Relaxed surfaces of Sr2ScBO5 (Ima2)

Miller indices refer to the conventional cell with roughly a = 13.8 Å, b = 5.7 Å, c = 5.7 Å. A slab's termination, or an adsorbate's site, needn't be the most stable one. Unless it was free, the lattice is the bulk crystal's, which may come from another functional.

A (411) slab (8 B, 40 O, 8 Sc and 16 Sr atoms), relaxed in r2SCAN with the first 30 atoms held:
72
Lattice="8.174 0 0 -4.1046 10.6766 0 0 0 25.6865" pbc="T T F"
O 0.004 1.426 11.431
Sr 3.974 9.554 11.546
Sc 2.039 1.564 11.567
Sc 6.126 1.564 11.567
Sr 4.078 4.178 11.649
Sr -0.105 4.25 11.587
Sr -0.018 9.481 11.608
O 4.091 1.674 11.726
B -2.189 6.748 11.697
O 0.45 6.797 11.655
B 1.828 6.801 11.652
O -2.237 8.05 12.191
O 5.983 5.692 12.583
O 2.507 7.547 12.613
O 2.007 10.559 12.728
O 2.024 0.13 13.024
O 1.859 3.357 12.958
O 6.603 2.854 13.38
O -0.005 8.973 14.06
Sr 3.991 1.121 14.217
Sr -0.105 6.425 14.176
Sr 4.078 6.352 14.237
Sc -2.057 9.112 14.196
Sc 2.03 9.112 14.196
Sr 0 1.049 14.278
B 1.907 3.619 14.326
O 4.546 3.668 14.284
B 5.924 3.672 14.281
O 4.082 9.222 14.356
O 1.859 4.921 14.82
O 1.895 10.007 7.72
O 2.089 6.472 7.856
Sr 3.611 8.26 7.91
O -1.79 8.856 8.382
O 4.176 4.338 8.586
Sr 0.124 7.406 8.846
O -0.13 4.762 8.853
Sr -0.092 1.862 9.027
Sr 4.021 1.868 8.984
Sc 2.21 4.93 8.957
Sc 6.048 4.839 9.138
B -2.277 9.883 9.117
B 1.857 10.069 9.062
O -3.633 10.17 9.119
O 5.96 0.636 9.719
O 1.994 2.95 9.924
O 1.843 8.933 9.864
O 2.612 0.032 9.952
O 6.111 3.301 10.349
O -2.232 6.435 10.333
O 2.474 5.892 10.808
O 1.936 2.563 15.196
O -1.555 4.478 15.19
O -2.112 7.391 15.368
O 5.895 0.048 15.564
O 2.062 7.667 15.72
O -1.534 10.261 15.882
Sc -1.987 5.881 16.589
O 0.526 0.435 16.671
B 1.904 0.432 16.769
Sc 1.901 5.757 16.78
B 6.067 0.502 16.921
O 4.189 5.866 16.884
Sr 3.877 8.833 16.854
Sr 0.201 8.871 16.869
Sr 3.842 3.114 17.037
O 6.078 1.854 17.149
O -0.102 6.342 17.097
O 2.547 1.178 17.687
Sr 0.325 2.568 17.665
O 2.034 10.158 17.836
O 1.932 4.247 17.898

A (010) slab (8 B, 40 O, 8 Sc and 16 Sr atoms), relaxed in r2SCAN:
72
Lattice="5.7737 0 0 0 13.7368 0 0 0 26.9337" pbc="T T F"
O 1.822 0.099 8.061
O 1.822 6.769 8.061
O 1.574 10.303 8.445
O 5.394 2.193 8.786
O 5.394 4.675 8.786
B 0.328 10.303 8.968
Sc 0.21 0.091 9.057
Sc 0.21 6.777 9.057
Sr 2.974 8.539 9.128
Sr 2.974 12.066 9.128
B 0.115 3.434 9.182
Sr 2.947 1.805 9.289
Sr 2.947 5.064 9.289
O 5.476 9.073 9.297
O 5.476 11.532 9.297
O 1.187 3.434 10.077
O 4.236 0.133 10.475
O 4.236 6.736 10.475
O 1.312 0.148 10.697
O 1.312 6.72 10.697
O 4.083 3.434 11.117
O 2.628 9.087 11.583
O 2.628 11.518 11.583
Sr 5.76 1.74 11.951
B 3.057 3.434 12.031
Sr 5.76 5.129 11.951
Sc 2.875 6.899 12.033
Sr 0.065 8.604 12.017
Sr 0.065 12.002 12.017
Sc 2.875 13.706 12.033
B 3.103 10.303 12.077
O 2.582 2.212 12.495
O 2.582 4.657 12.495
O 4.132 10.303 12.987
O 4.384 7.082 13.366
O 4.384 13.523 13.366
O 1.497 7.082 13.568
O 1.497 13.523 13.568
O 1.245 10.303 13.947
O 5.469 2.212 14.439
O 5.469 4.657 14.439
B 0.17 3.434 14.903
Sc 5.762 6.899 14.901
Sr 2.952 8.604 14.917
B 0.216 10.303 14.857
Sr 2.952 12.002 14.917
Sc 5.762 13.706 14.901
Sr 2.874 1.74 14.982
Sr 2.874 5.129 14.982
O 5.515 9.087 15.351
O 5.515 11.518 15.351
O 1.196 3.434 15.817
O 4.199 0.148 16.237
O 4.199 6.72 16.237
O 1.349 0.133 16.458
O 1.349 6.736 16.458
O 4.074 3.434 16.857
Sr 0.061 1.805 17.645
Sr 0.061 5.064 17.645
O 2.589 9.073 17.637
O 2.589 11.532 17.637
B 3.002 3.434 17.752
Sr 0.087 8.539 17.806
Sr 0.087 12.066 17.806
Sc 3.097 0.091 17.877
Sc 3.097 6.777 17.877
B 3.215 10.303 17.965
O 2.507 2.193 18.147
O 2.507 4.675 18.147
O 4.461 10.303 18.489
O 4.709 0.099 18.873
O 4.709 6.769 18.873

A (011) slab (6 B, 30 O, 6 Sc and 12 Sr atoms), relaxed in r2SCAN with the first 24 atoms held:
54
Lattice="7.9924 0 0 -3.8125 7.0245 0 0 0 27.661" pbc="T T F"
Sr 6.534 0.959 11.692
O 0.88 1.856 11.683
Sr 3.629 2.688 11.692
O 3.302 5.171 11.683
Sr 0.583 4.389 11.787
Sr -2.323 6.118 11.787
O 3.033 0.758 13.258
O 1.309 6.539 13.258
Sc 1.034 1.738 13.735
Sc 3.124 5.25 13.735
O 1.909 3.585 13.754
O -3.662 6.9 13.754
B 4.053 0.095 13.937
O -1.117 2.462 13.914
B -1.814 3.667 13.868
O 4.786 3.705 13.914
O -1.109 4.852 13.872
O 4.054 0.096 15.316
O 1.207 1.651 15.77
Sr 0.627 4.464 15.779
O 2.965 5.361 15.77
Sr -2.278 6.192 15.779
Sr 6.48 0.87 15.874
Sr 3.575 2.598 15.874
Sr 4.161 2.338 8.197
O 5.071 4.172 9.23
O -0.791 2.905 9.269
O 2.366 3.258 9.388
O 7.829 0.016 9.683
O 2.748 0.224 9.726
Sc 0.909 1.729 9.695
Sc 3.112 5.286 9.735
B 4.107 0.091 9.917
B -1.802 3.612 9.886
O 1.046 5.959 9.915
O 4.801 1.284 10.102
O -1.791 3.718 11.262
O -0.854 3.213 17.456
O 4.929 4.182 17.601
O 2.182 3.402 17.746
O 7.751 0.129 17.778
O 0.943 5.972 17.797
O 2.716 0.225 17.867
B 4.095 0.156 17.879
Sc 1.176 1.601 17.896
Sc 3.091 5.297 17.875
O 4.823 1.313 18.038
B 6.011 3.543 18.201
Sr 0.405 4.316 19.523
O 6.029 3.322 19.579
Sr 3.567 2.905 19.698
Sr 6.807 0.842 19.813
O 0.981 2 19.855
O 2.767 5.251 19.874

A (211) slab (6 B, 30 O, 6 Sc and 12 Sr atoms), relaxed in r2SCAN with the first 18 atoms held:
54
Lattice="7.9924 0 0 0.009 8.174 0 0 0 25.3268" pbc="T T F"
O 1.108 2.218 11.212
Sr 4.408 4.178 11.352
Sr 4.364 8.17 11.434
O 0.776 5.648 11.776
O 5.748 6.143 12.138
O 6.075 2.056 12.335
B 1.805 2.17 12.417
B 1.845 6.326 12.358
O 1.844 7.705 12.362
O 3.197 2.216 12.455
O 2.865 5.646 13.019
Sr 7.401 0.088 13.136
Sr 7.357 4.079 13.217
O 1.1 2.172 13.602
O 4.691 8.156 13.917
Sc 4.86 2.034 14
Sc 4.864 6.121 14
O 5.018 4.069 14.115
O 3.698 7.028 7.871
Sr 6.197 4.18 8.12
Sr 6.011 8.14 8.118
O 7.513 2.084 8.445
O 7.927 5.957 8.593
O 2.729 1.701 8.678
B 3.878 2.275 9.049
O 3.996 3.653 8.958
B 3.949 6.403 9.045
Sr 1.5 7.91 9.018
Sr 1.504 3.916 9.239
O 5.29 6.191 9.391
O 4.953 1.572 9.617
O 3.001 6.171 10.024
Sc 7.074 2 10.401
O 6.806 4.023 10.485
Sc 7.094 6.069 10.479
O 7.157 8.12 10.556
Sr 2.297 0.106 14.698
Sr 2.296 4.049 14.869
O 6.872 6.392 14.904
O 6.61 1.677 15.439
O 7.856 3.682 15.689
O 3.698 2.013 15.801
B 7.787 2.33 15.819
O 3.944 6.108 15.94
O 1.061 6.334 15.956
B 7.646 6.268 16.072
O 0.841 1.622 16.417
Sr 5.55 4.216 16.551
Sr 5.386 8.039 16.594
Sc 2.556 6.149 17.315
O 6.978 6.199 17.252
Sc 2.549 1.973 17.369
O 2.834 4.068 17.608
O 3.055 8.134 17.747
